Relaxed point defects in MgCd3S4 (Pmn21)

Each is one defect in a periodic cell, named by the atoms that it adds and removes. Nearby atoms may have rearranged, and its site needn't be the most stable one. Unless it was free, the lattice is the bulk crystal's, which may come from another functional.

One Mg vacancy (Cd36Mg11S48, charge -2), relaxed in r2SCAN:
95
Lattice="8.2514 7.1438 -6.6987 -8.2514 7.1438 -6.6987 0 14.2876 6.6987" pbc="T T T"
S -0.007 13.069 -10.951
Cd -0.007 15.477 -10.065
Cd -2.088 11.923 -10.028
Cd 2.074 11.923 -10.029
S -4.135 8.342 -7.607
S 4.122 8.34 -7.607
S -4.137 15.486 -7.595
S 4.123 15.486 -7.595
S -0.006 8.253 -7.507
S -2.009 11.944 -7.482
S 1.993 11.943 -7.483
S -0.006 15.401 -7.495
S -2.018 19.075 -7.487
S 2.006 19.076 -7.487
S -0.004 22.55 -7.497
Cd -2.075 9.525 -6.693
Cd 2.063 9.525 -6.692
Cd -6.204 9.618 -6.711
Cd 6.189 9.616 -6.712
Cd -4.222 13.063 -6.722
Mg -0.007 13.091 -6.696
Cd 4.205 13.063 -6.721
Cd -2.083 16.656 -6.707
Cd 2.071 16.658 -6.706
Mg -0.006 20.23 -6.732
Mg -0.005 27.389 -6.696
S -0.008 5.93 -4.273
S -0.006 20.224 -4.274
S -0.007 13.059 -4.249
S -4.119 6.024 -4.148
S 4.103 6.023 -4.147
S -6.13 9.483 -4.135
S -2.116 9.475 -4.148
S 2.103 9.474 -4.147
S 6.116 9.483 -4.136
S -4.129 13.164 -4.141
S 4.114 13.163 -4.141
S -6.143 16.638 -4.141
S -2.122 16.632 -4.139
S 2.11 16.632 -4.139
S 6.129 16.64 -4.142
S -4.135 20.328 -4.146
S 4.123 20.327 -4.146
S -2.129 23.784 -4.142
S 2.117 23.783 -4.141
Cd -6.271 11.942 -3.391
Cd 6.256 11.942 -3.39
Cd -0.007 15.442 -3.356
Mg -4.145 15.471 -3.372
Mg 4.133 15.47 -3.371
Cd -6.196 19.037 -3.354
Cd 6.183 19.038 -3.353
Cd -2.074 19.053 -3.359
Cd 2.062 19.052 -3.359
Cd -0.006 22.603 -3.351
Mg -4.13 8.338 -3.339
Mg 4.117 8.337 -3.339
Cd -2.092 11.887 -3.338
Cd 2.077 11.887 -3.338
Mg -4.144 22.639 -3.344
Mg 4.133 22.638 -3.344
Cd -2.048 4.779 -3.229
Cd 2.03 4.779 -3.228
Cd -0.007 8.284 -3.232
S -4.131 15.5 -0.917
S 4.12 15.5 -0.916
S -0.007 1.111 -0.778
S -0.006 8.147 -0.751
S -2.018 11.938 -0.782
S 2.007 11.937 -0.781
S -0.005 15.394 -0.8
S -6.249 19.084 -0.792
S -2.007 19.08 -0.809
S 1.995 19.079 -0.809
S 6.238 19.084 -0.791
S -1.934 4.836 -0.748
S 1.916 4.838 -0.748
Cd -1.982 9.462 -0.027
Cd 1.968 9.462 -0.027
Cd -4.133 13.108 -0.01
Mg -0.005 13.077 -0.005
Cd 4.122 13.108 -0.009
Cd -6.202 16.663 -0.001
Cd -2.063 16.666 0.01
Cd 2.052 16.666 0.011
Cd 6.192 16.663 -0.001
Mg -0.006 20.236 0.011
Cd -4.125 20.266 0.01
Cd 4.114 20.264 0.011
S -0.007 5.92 2.34
S -0.006 13.091 2.443
S -2.121 16.644 2.55
S 2.108 16.645 2.552
Cd -0.008 8.21 3.297
Cd -0.007 15.474 3.38

One Cd vacancy (Cd35Mg12S48, charge -2), loosely relaxed in r2SCAN:
95
Lattice="8.2514 7.1438 -6.6987 -8.2514 7.1438 -6.6987 0 14.2876 6.6987" pbc="T T T"
S -0.004 13.18 -10.95
Cd -1.972 11.966 -10.071
Cd 1.964 11.965 -10.073
S -4.143 8.34 -7.616
S 4.135 8.341 -7.616
S -0.007 15.353 -7.591
S -4.132 15.482 -7.606
S 4.117 15.483 -7.606
S -0.003 8.241 -7.497
S -2.013 11.913 -7.488
S 2.003 11.915 -7.489
S -2.013 19.062 -7.496
S 2.003 19.062 -7.496
S -0.004 22.535 -7.491
Cd -1.97 16.592 -6.763
Cd 1.954 16.593 -6.763
Cd -2.079 9.511 -6.693
Cd 2.072 9.513 -6.693
Cd -4.128 13.095 -6.706
Mg -0.005 13.137 -6.73
Cd 4.118 13.097 -6.707
Mg -0.005 20.206 -6.721
Cd -6.213 9.493 -6.567
Cd 6.206 9.492 -6.566
Mg -0.003 27.385 -6.626
S -0.004 5.902 -4.266
S -0.005 13.044 -4.256
S -0.004 20.221 -4.265
S -2.131 16.632 -4.158
S 2.12 16.63 -4.157
S -4.135 20.313 -4.156
S 4.125 20.313 -4.156
S -4.129 6.009 -4.141
S 4.121 6.008 -4.141
S -6.196 9.408 -4.088
S 6.187 9.408 -4.087
S -2.12 9.459 -4.136
S 2.111 9.458 -4.136
S -4.141 13.171 -4.145
S 4.13 13.172 -4.145
S -6.143 16.629 -4.141
S 6.132 16.629 -4.143
S -2.133 23.775 -4.135
S 2.126 23.774 -4.134
Mg -4.193 8.351 -3.371
Mg 4.183 8.351 -3.371
Cd -6.192 11.781 -3.383
Cd 6.181 11.781 -3.383
Cd -2.089 11.887 -3.369
Cd 2.078 11.887 -3.369
Cd -0.006 15.442 -3.405
Mg -4.125 15.474 -3.364
Mg 4.115 15.474 -3.364
Cd -2.071 19.036 -3.361
Cd 2.062 19.035 -3.361
Mg -4.133 22.623 -3.351
Cd -0.004 22.614 -3.356
Mg 4.127 22.623 -3.351
Cd -2.084 4.75 -3.334
Cd 2.075 4.75 -3.335
Cd -0.005 8.289 -3.347
Cd -6.193 19.047 -3.346
Cd 6.184 19.047 -3.345
S -4.133 15.486 -0.914
S 4.125 15.487 -0.914
S -0.004 1.099 -0.815
S -2.008 4.763 -0.792
S 1.998 4.764 -0.793
S -0.005 8.234 -0.787
S -2.013 11.923 -0.801
S 2.004 11.923 -0.801
S -0.003 15.387 -0.829
S -6.252 19.074 -0.8
S -2.015 19.075 -0.802
S 2.008 19.076 -0.802
S 6.246 19.074 -0.8
Mg -0.005 5.913 0.011
Cd -2.082 9.495 -0.007
Cd 2.069 9.496 -0.005
Cd -4.149 13.09 -0.019
Mg -0.004 13.078 -0.027
Cd 4.139 13.092 -0.019
Cd -6.2 16.666 0.019
Cd -2.061 16.653 -0.013
Cd 2.053 16.654 -0.013
Cd 6.192 16.666 0.019
Mg -0.003 20.222 -0.009
Cd -4.141 20.264 0.017
Cd 4.135 20.264 0.018
S -0.004 13.07 2.413
S -0.005 5.916 2.451
S -2.117 16.619 2.533
S 2.109 16.618 2.534
Cd -0.006 8.278 3.345
Cd -0.004 15.447 3.37
